Relaxed structures: Fm-3m Au(100) on P43212 Y2Ge2O7(001)

5 cells of Au(100) on 1 of Y2Ge2O7(001), with [031] along [100]; the film is strained by +4.6% and +4.6% in the plane and −8.3% along its normal. The learned potential PET-MAD placed the film on the substrate, for up to three pairs of terminations. DFT then relaxed up to 6 Å on each side of the interface, with the rest of the substrate held and the rest of the film rigid, and the same atoms of each slab alone.

The interface (Au30Ge12O42Y12), relaxed in r2SCAN+rVV10:
96
Lattice="6.7994 0 0 0 6.7994 0 0 0 44.8" pbc="T T F"
O 4.925 4.329 6.716
O 3.517 1.601 7.155
Y 4.157 6.213 7.42
Ge 3.965 3.221 7.688
O 2.838 4.617 8.205
O 4.879 2.674 9.165
O 4.721 6.166 9.497
O 0.413 4.547 10.182
O 0.568 0.327 10.272
Y 2.503 5.666 10.385
Ge 6.141 5.892 10.492
Ge 4.099 2.351 10.716
Y 0.832 2.493 10.761
O 2.88 3.585 10.871
O 2.958 1.055 11.16
O 5.568 2.26 11.646
O 5.393 5.604 12.078
O 2.385 5.554 12.669
O 1.097 2.971 12.995
Y 2.398 0.845 13.533
O 3.614 2.873 13.647
Ge 2.36 4.078 13.594
O 0.214 0.526 13.678
Ge 5.76 6.121 13.731
Y 5.798 2.554 13.792
O 4.497 0.428 14.33
O 5.827 4.652 14.659
O 2.056 4.743 15.21
O 2.148 0.973 15.761
O 6.371 2.303 16.09
Y 4.245 1.001 16.628
Ge 0.678 1.04 16.689
O 6.273 6.585 16.742
O 3.926 3.186 16.773
Ge 2.722 4.439 16.825
Y 5.954 4.401 16.886
O 3.828 5.702 17.424
O 1.252 4.372 17.754
O 1.344 1.344 18.305
O 4.372 1.252 18.856
O 5.702 3.828 19.185
Y 4.401 5.954 19.723
Ge 4.439 2.722 19.784
O 3.186 3.926 19.837
Ge 1.04 0.678 19.92
O 6.585 6.273 19.867
Y 1.001 4.245 19.981
O 2.306 6.358 20.507
O 1.011 2.146 20.857
O 4.801 2.222 21.451
O 4.62 5.639 21.856
O 0.442 4.445 22.322
O 0.522 0.179 22.668
Ge 6.105 5.734 22.747
Y 2.572 5.897 22.758
Ge 4.061 2.51 23.047
Y 0.892 2.283 23.134
O 2.816 3.732 23.244
O 2.992 1.152 23.338
O 5.471 2.801 24.052
O 5.332 6.02 24.309
O 0.544 1.279 25.305
Ge 6.263 6.683 25.683
Y 6.041 2.911 26.183
O 0.058 5.112 26.251
O 5.123 0.845 26.628
Au 1.854 2.303 28.543
Au 0.594 4.939 28.495
Au 4.348 3.744 28.579
Au 3.141 6.385 28.596
Au 6.042 1.089 28.686
Au 3.85 1.629 30.444
Au 5.254 5.751 30.383
Au 1.145 0.272 30.458
Au 6.533 3.108 30.451
Au 2.41 4.382 30.51
Au 5.889 1.007 32.313
Au 1.79 2.326 32.341
Au 4.482 3.716 32.322
Au 3.18 6.422 32.341
Au 0.395 5.079 32.369
Au 1.105 0.31 34.212
Au 3.825 1.67 34.212
Au 6.545 3.029 34.212
Au 2.465 4.389 34.212
Au 5.185 5.749 34.212
Au 5.865 0.988 36.125
Au 1.785 2.348 36.125
Au 4.505 3.708 36.125
Au 0.425 5.067 36.125
Au 3.145 6.427 36.125
Au 1.106 0.309 37.988
Au 3.826 1.669 37.988
Au 6.545 3.029 37.988
Au 2.466 4.389 37.988
Au 5.186 5.749 37.988

The strained slab of Fm-3m Au(100) alone (Au30), relaxed in r2SCAN+rVV10:
30
Lattice="6.7994 0 0 0 6.7994 0 0 0 23.04" pbc="T T F"
Au 5.869 0.998 6.855
Au 1.789 2.357 6.855
Au 4.509 3.717 6.855
Au 0.429 5.077 6.855
Au 3.149 6.437 6.855
Au 1.109 0.317 8.698
Au 3.829 1.677 8.698
Au 6.549 3.037 8.698
Au 2.469 4.397 8.698
Au 5.189 5.757 8.698
Au 5.868 0.997 10.588
Au 1.789 2.357 10.588
Au 4.509 3.717 10.588
Au 0.429 5.077 10.588
Au 3.149 6.437 10.588
Au 1.109 0.317 12.471
Au 3.829 1.677 12.471
Au 6.548 3.037 12.471
Au 2.469 4.397 12.471
Au 5.188 5.757 12.471
Au 5.868 0.995 14.384
Au 1.788 2.355 14.384
Au 4.508 3.715 14.384
Au 0.429 5.075 14.384
Au 3.148 6.435 14.384
Au 1.109 0.317 16.247
Au 3.829 1.677 16.247
Au 6.549 3.037 16.247
Au 2.469 4.396 16.247
Au 5.189 5.756 16.247
